Relaxed structures from a DFT study of Fe on Zn's site in ZnO (P63mc)

They can include metastable forms and reference structures, such as a clean host or a free molecule. Learned potentials proposed many of the starting structures, and made any amorphous part.

A periodic cell (FeO150Zn149, net moment 4 μB), relaxed in HSEsol:
300
Lattice="16.0773 0 0 -8.0386 13.9233 0 0 0 15.5023" pbc="T T T"
Zn 3.229 1.869 -0.001
Zn 6.429 7.42 -0.001
Zn 8.028 10.19 0.004
Zn -3.199 13.001 -0.001
Zn 3.208 12.997 -0.001
Zn 6.407 12.997 0.004
O 0 1.854 1.957
O 3.213 1.853 1.964
O 6.431 1.857 1.963
O 9.647 1.857 1.962
O 12.862 1.856 1.962
O -1.608 4.641 1.962
O 1.607 4.64 1.961
O 4.822 4.639 1.963
O 8.039 4.642 1.962
O 11.255 4.642 1.962
O -3.216 7.427 1.962
O -0.001 7.426 1.962
O 3.214 7.424 1.962
O 6.428 7.422 1.964
O 9.646 7.427 1.962
O -4.825 10.212 1.957
O -1.61 10.212 1.961
O 1.605 10.21 1.962
O 4.819 10.209 1.964
O 8.032 10.203 1.968
O -6.45 12.984 1.98
O -3.22 12.995 1.964
O -0.003 12.996 1.963
O 3.21 12.996 1.964
O 6.421 12.994 1.968
Zn 1.604 0.92 2.578
Zn 4.823 0.928 2.582
Zn 8.039 0.929 2.581
Zn 11.254 0.929 2.581
Zn 14.47 0.928 2.581
Zn 0 3.71 2.578
Zn 3.214 3.71 2.581
Zn 6.432 3.713 2.581
Zn 9.647 3.714 2.581
Zn 12.862 3.713 2.58
Zn -1.609 6.497 2.58
Zn 1.606 6.496 2.579
Zn 4.82 6.495 2.582
Zn 8.039 6.498 2.581
Zn 11.254 6.498 2.58
Zn -3.218 9.284 2.578
Zn -0.003 9.282 2.579
Zn 3.211 9.28 2.581
Zn 6.424 9.277 2.585
Zn 9.646 9.283 2.581
Zn -4.833 12.068 2.578
Zn -1.611 12.067 2.581
Zn 1.603 12.066 2.582
Zn 4.815 12.064 2.585
Zn 8.023 12.058 2.593
O 1.606 0.928 4.547
O 4.823 0.928 4.547
O 8.039 0.929 4.546
O 11.253 0.928 4.546
O 14.469 0.928 4.547
O -0.001 3.711 4.544
O 3.214 3.712 4.546
O 6.431 3.713 4.546
O 9.646 3.713 4.546
O 12.861 3.713 4.545
O -1.609 6.497 4.545
O 1.606 6.497 4.545
O 4.821 6.497 4.547
O 8.038 6.498 4.546
O 11.253 6.498 4.545
O -3.218 9.283 4.544
O -0.002 9.282 4.545
O 3.213 9.281 4.546
O 6.427 9.28 4.55
O 9.645 9.282 4.547
O -4.825 12.066 4.547
O -1.609 12.067 4.546
O 1.605 12.066 4.547
O 4.819 12.066 4.55
O 8.032 12.063 4.556
Zn 0 1.855 5.165
Zn 3.213 1.855 5.164
Zn 6.431 1.857 5.163
Zn 9.646 1.857 5.164
Zn 12.861 1.857 5.164
Zn -1.608 4.641 5.163
Zn 1.606 4.64 5.163
Zn 4.822 4.64 5.164
Zn 8.039 4.641 5.164
Zn 11.254 4.642 5.164
Zn -3.216 7.426 5.163
Zn -0.001 7.426 5.163
Zn 3.213 7.425 5.164
Zn 6.429 7.423 5.166
Zn 9.646 7.426 5.164
Zn -4.825 10.211 5.165
Zn -1.61 10.21 5.163
Zn 1.605 10.21 5.164
Zn 4.82 10.209 5.167
Zn 8.036 10.206 5.168
Zn -6.434 12.994 5.162
Zn -3.218 12.994 5.164
Zn -0.002 12.996 5.164
Zn 3.212 12.996 5.166
Zn 6.426 12.996 5.168
O -0.001 1.856 7.131
O 3.214 1.856 7.13
O 6.432 1.857 7.128
O 9.646 1.857 7.13
O 12.861 1.857 7.13
O -1.608 4.641 7.128
O 1.607 4.641 7.128
O 4.823 4.641 7.129
O 8.039 4.642 7.13
O 11.254 4.642 7.13
O -3.216 7.426 7.128
O -0.001 7.426 7.129
O 3.214 7.425 7.13
O 6.43 7.425 7.131
O 9.646 7.426 7.13
O -4.824 10.211 7.131
O -1.608 10.21 7.128
O 1.606 10.21 7.13
O 4.821 10.21 7.132
O 8.037 10.209 7.134
O -6.433 12.994 7.13
O -3.217 12.995 7.13
O -0.001 12.996 7.129
O 3.214 12.995 7.131
O 6.429 12.995 7.134
Zn 1.607 0.927 7.749
Zn 4.824 0.929 7.744
Zn 8.039 0.929 7.747
Zn 11.254 0.929 7.748
Zn 14.468 0.928 7.748
Zn -0.001 3.713 7.746
Zn 3.215 3.713 7.745
Zn 6.431 3.713 7.747
Zn 9.646 3.713 7.748
Zn 12.862 3.713 7.748
Zn -1.609 6.498 7.746
Zn 1.606 6.497 7.747
Zn 4.822 6.497 7.748
Zn 8.039 6.498 7.748
Zn 11.254 6.498 7.748
Zn -3.216 9.282 7.746
Zn -0.001 9.282 7.747
Zn 3.213 9.281 7.749
Zn 6.429 9.281 7.75
Zn 9.645 9.282 7.748
Zn -4.825 12.068 7.749
Zn -1.608 12.067 7.745
Zn 1.606 12.067 7.748
Zn 4.821 12.066 7.75
Zn 8.037 12.067 7.75
O 1.608 0.927 9.716
O 4.826 0.93 9.708
O 8.04 0.929 9.712
O 11.254 0.929 9.714
O 14.468 0.928 9.714
O 0 3.714 9.712
O 3.215 3.715 9.71
O 6.432 3.714 9.712
O 9.647 3.714 9.713
O 12.862 3.713 9.713
O -1.608 6.498 9.712
O 1.607 6.498 9.713
O 4.823 6.498 9.713
O 8.039 6.498 9.714
O 11.254 6.498 9.713
O -3.215 9.282 9.712
O -0.001 9.282 9.713
O 3.214 9.282 9.714
O 6.43 9.282 9.715
O 9.645 9.282 9.714
O -4.825 12.069 9.716
O -1.606 12.067 9.71
O 1.607 12.067 9.713
O 4.822 12.067 9.715
O 8.038 12.067 9.716
Zn -0.001 1.858 10.327
Zn 3.218 1.858 10.325
Zn 6.432 1.858 10.331
Zn 9.647 1.857 10.332
Zn 12.862 1.857 10.332
Zn -1.608 4.642 10.331
Zn 1.608 4.641 10.33
Zn 4.824 4.641 10.33
Zn 8.039 4.642 10.332
Zn 11.255 4.642 10.331
Zn -3.215 7.426 10.331
Zn -0.001 7.426 10.331
Zn 3.215 7.426 10.331
Zn 6.43 7.425 10.331
Zn 9.646 7.426 10.332
Zn -4.823 10.209 10.327
Zn -1.608 10.211 10.33
Zn 1.607 10.211 10.331
Zn 4.822 10.21 10.332
Zn 8.037 10.21 10.333
Zn -6.433 12.994 10.338
Zn -3.213 12.998 10.325
Zn 0 12.996 10.33
Zn 3.214 12.996 10.331
Zn 6.429 12.995 10.333
O -0.003 1.859 12.292
O 3.223 1.86 12.289
O 6.435 1.859 12.296
O 9.648 1.858 12.297
O 12.863 1.857 12.298
O -1.608 4.642 12.296
O 1.609 4.641 12.296
O 4.825 4.642 12.295
O 8.041 4.643 12.297
O 11.255 4.642 12.297
O -3.215 7.426 12.296
O 0 7.426 12.296
O 3.215 7.426 12.297
O 6.431 7.425 12.297
O 9.647 7.427 12.298
O -4.823 10.208 12.292
O -1.608 10.212 12.296
O 1.607 10.211 12.297
O 4.822 10.21 12.298
O 8.037 10.209 12.299
O -6.435 12.993 12.309
O -3.209 13 12.289
O 0.002 12.997 12.295
O 3.214 12.996 12.297
O 6.429 12.995 12.299
Zn 1.612 0.94 12.901
Zn 4.827 0.931 12.914
Zn 8.041 0.929 12.915
Zn 11.255 0.929 12.916
Zn 14.471 0.928 12.916
Zn 0 3.714 12.914
Zn 3.218 3.715 12.914
Zn 6.433 3.715 12.915
Zn 9.648 3.714 12.915
Zn 12.863 3.714 12.915
Zn -1.608 6.498 12.915
Zn 1.607 6.497 12.915
Zn 4.823 6.498 12.915
Zn 8.039 6.499 12.916
Zn 11.255 6.499 12.915
Zn -3.215 9.282 12.914
Zn -0.001 9.282 12.915
Zn 3.214 9.282 12.916
Zn 6.428 9.28 12.916
Zn 9.646 9.284 12.916
Zn -4.812 12.065 12.901
Zn -1.605 12.069 12.914
Zn 1.607 12.067 12.915
Zn 4.82 12.066 12.916
Zn 8.03 12.063 12.921
O 4.832 0.934 14.88
O 8.043 0.93 14.881
O 11.257 0.929 14.882
O 14.475 0.927 14.882
O 1.629 0.957 14.861
O 0 3.714 14.879
O 3.221 3.722 14.879
O 6.435 3.717 14.881
O 9.649 3.715 14.88
O 12.863 3.713 14.88
O -1.608 6.498 14.88
O 1.606 6.497 14.88
O 4.821 6.498 14.88
O 8.041 6.5 14.882
O 11.255 6.499 14.88
O -3.215 9.283 14.879
O -0.001 9.282 14.88
O 3.211 9.28 14.881
O 6.421 9.273 14.881
O 9.648 9.288 14.882
O 7.996 12.043 14.892
O -4.788 12.072 14.861
O -1.598 12.068 14.879
O 1.606 12.066 14.88
O 4.81 12.064 14.881
Zn 0.01 1.857 15.494
Zn 6.438 1.861 15.5
Zn 9.65 1.859 15.499
Zn 12.866 1.858 15.499
Zn -1.607 4.642 15.499
Zn 1.609 4.641 15.497
Zn 4.827 4.644 15.5
Zn 8.043 4.644 15.499
Zn 11.256 4.643 15.499
Zn -3.215 7.427 15.499
Zn -0.001 7.426 15.498
Zn 3.214 7.425 15.499
Zn 9.649 7.429 15.499
Zn -4.818 10.22 15.494
Zn -1.608 10.212 15.497
Zn 1.605 10.21 15.499
Zn 4.818 10.208 15.5
Fe -6.449 12.986 15.467
Zn 0.004 12.998 15.5
